Relaxed surfaces of GdCa3Te4 (R-3m)

Miller indices refer to the conventional cell with roughly a = 4.5 Å, c = 43.9 Å. A slab's termination, or an adsorbate's site, needn't be the most stable one. Unless it was free, the lattice is the bulk crystal's, which may come from another functional.

A (01-18) slab (24 Ca, 8 Gd and 32 Te atoms), relaxed in r2SCAN:
64
Lattice="8.9272 0 0 -4.4636 17.9503 0 0 0 24.9064" pbc="T T F"
Te -0.052 4.55 7.505
Te 4.411 4.55 7.505
Te -0.141 9.018 7.492
Te 4.323 9.018 7.492
Te -0.047 17.948 7.548
Te 4.416 17.948 7.548
Ca 2.185 2.279 7.74
Ca 6.649 2.279 7.74
Te -0.089 13.388 7.673
Te 4.375 13.388 7.673
Ca 2.157 6.791 7.837
Ca 6.621 6.791 7.837
Ca -2.291 15.698 7.836
Ca 2.172 15.698 7.836
Gd -2.405 11.125 8.106
Gd 2.059 11.125 8.106
Ca 0 4.615 10.682
Ca 4.464 4.615 10.682
Gd 0.107 9.154 10.675
Gd 4.57 9.154 10.675
Ca -0.012 0.094 10.771
Ca 4.452 0.094 10.771
Te 2.218 2.35 10.829
Te 6.681 2.35 10.829
Te 2.271 6.891 10.944
Te 6.735 6.891 10.944
Ca 0.008 13.545 10.874
Ca 4.471 13.545 10.874
Te -2.236 15.792 10.926
Te 2.228 15.792 10.926
Te -2.169 11.326 11.1
Te 2.294 11.326 11.1
Te -0.062 4.596 13.807
Te 4.401 4.596 13.807
Te 0.004 0.13 13.981
Te 4.468 0.13 13.981
Ca 2.224 2.377 14.032
Ca 6.688 2.377 14.032
Te -0.04 9.031 13.963
Te 4.424 9.031 13.963
Te 0.014 13.572 14.077
Te 4.478 13.572 14.077
Ca -2.22 15.827 14.136
Ca 2.244 15.827 14.136
Gd 2.125 6.767 14.231
Gd 6.589 6.767 14.231
Ca -2.232 11.306 14.224
Ca 2.231 11.306 14.224
Gd 0.173 4.796 16.801
Gd 4.637 4.796 16.801
Ca 0.059 0.223 17.07
Ca 4.523 0.223 17.07
Ca 0.075 9.13 17.07
Ca 4.538 9.13 17.07
Te 2.321 2.534 17.234
Te 6.784 2.534 17.234
Ca 0.047 13.642 17.167
Ca 4.51 13.642 17.167
Te 2.372 6.904 17.415
Te 6.836 6.904 17.415
Te -2.18 11.372 17.402
Te 2.284 11.372 17.402
Te -2.184 15.924 17.358
Te 2.279 15.924 17.358

A (0 1 -1 11) slab (12 Ca, 4 Gd and 16 Te atoms, net moment 1.1 μB), relaxed in r2SCAN with the first 12 atoms held:
32
Lattice="4.4636 0 0 -2.2318 20.4169 0 0 0 26.1505" pbc="T T F"
Te 0 10.247 11.129
Ca 2.232 12.475 11.487
Te 0 14.688 11.832
Ca 2.232 16.917 12.192
Te 0 19.147 12.551
Ca 0 0.943 12.896
Te 2.232 3.171 13.255
Gd 0 5.367 13.583
Te 2.232 7.563 13.911
Ca 0 9.791 14.27
Te 2.232 12.005 14.614
Ca 0 14.234 14.974
Te 2.232 8.705 7.709
Gd 0 10.685 8.177
Te 2.232 12.976 8.25
Ca 0 15.209 8.794
Te 2.232 17.42 8.964
Ca 0 19.623 9.497
Te 0 1.429 9.683
Ca 2.232 3.595 10.204
Te 0 5.797 10.413
Gd 2.232 7.952 10.741
Te 2.232 16.498 15.295
Ca 0 18.76 15.728
Te 0 0.556 16.164
Gd 2.232 2.789 16.189
Te 0 4.863 16.818
Ca 2.232 7.093 16.927
Te 0 9.261 17.496
Ca 2.232 11.461 17.649
Te 0 13.676 18.203
Ca 2.232 15.838 18.259

A (01-15) slab (24 Ca, 8 Gd and 32 Te atoms), relaxed in r2SCAN:
64
Lattice="8.9272 0 0 -2.2318 16.0456 0 0 0 29.5412" pbc="T T F"
Ca 4.467 11.18 7.817
Te 2.199 9.382 7.971
Te 6.728 9.375 7.973
Ca 0.006 7.349 8.696
Ca 4.457 7.335 8.715
Te 2.227 5.085 9.016
Te 6.7 5.099 9.004
Te 2.234 0.934 9.794
Te 6.693 0.879 9.791
Gd 4.485 3.062 9.846
Gd -0.022 3.057 9.851
Te 4.464 12.616 10.5
Ca 2.178 14.874 10.505
Ca 6.749 14.876 10.508
Te -0.001 12.626 10.588
Ca 2.163 10.334 11.043
Ca 6.764 10.333 11.043
Te 0 8.1 11.693
Te 4.464 8.14 11.699
Ca 2.244 5.926 12.17
Ca 6.684 5.923 12.171
Te 0.002 3.749 12.752
Te 4.462 3.736 12.755
Gd 2.224 1.513 12.979
Gd 6.704 1.515 12.962
Te 2.238 15.409 13.497
Te 6.689 15.404 13.506
Ca 0.001 13.164 13.705
Ca 4.462 13.174 13.737
Te 2.239 10.997 14.219
Te 6.688 10.998 14.219
Ca -0.001 8.803 14.772
Ca 4.464 8.797 14.769
Te 2.225 6.603 15.322
Te 6.703 6.602 15.322
Ca 0.002 4.426 15.804
Ca 4.462 4.436 15.835
Te 2.226 2.19 16.043
Te 6.701 2.196 16.035
Gd 4.472 0.042 16.561
Gd 8.919 0.04 16.579
Te 0.001 13.864 16.785
Te 4.462 13.851 16.789
Ca 2.22 11.674 17.37
Ca 6.707 11.677 17.369
Te 0 9.46 17.842
Te 4.464 9.5 17.848
Ca 2.3 7.266 18.499
Ca 6.627 7.267 18.498
Ca 2.286 2.725 19.035
Ca 6.642 2.723 19.033
Te -0.001 4.984 19.041
Te 4.464 4.974 18.952
Te 4.462 0.62 19.746
Te 0.002 0.675 19.749
Gd -0.021 14.537 19.695
Gd 4.485 14.543 19.689
Te 2.236 12.515 20.525
Te 6.691 12.501 20.537
Ca 0.006 10.265 20.825
Ca 4.458 10.252 20.845
Te 2.265 8.218 21.571
Te 6.662 8.225 21.568
Ca -0.003 6.421 21.724
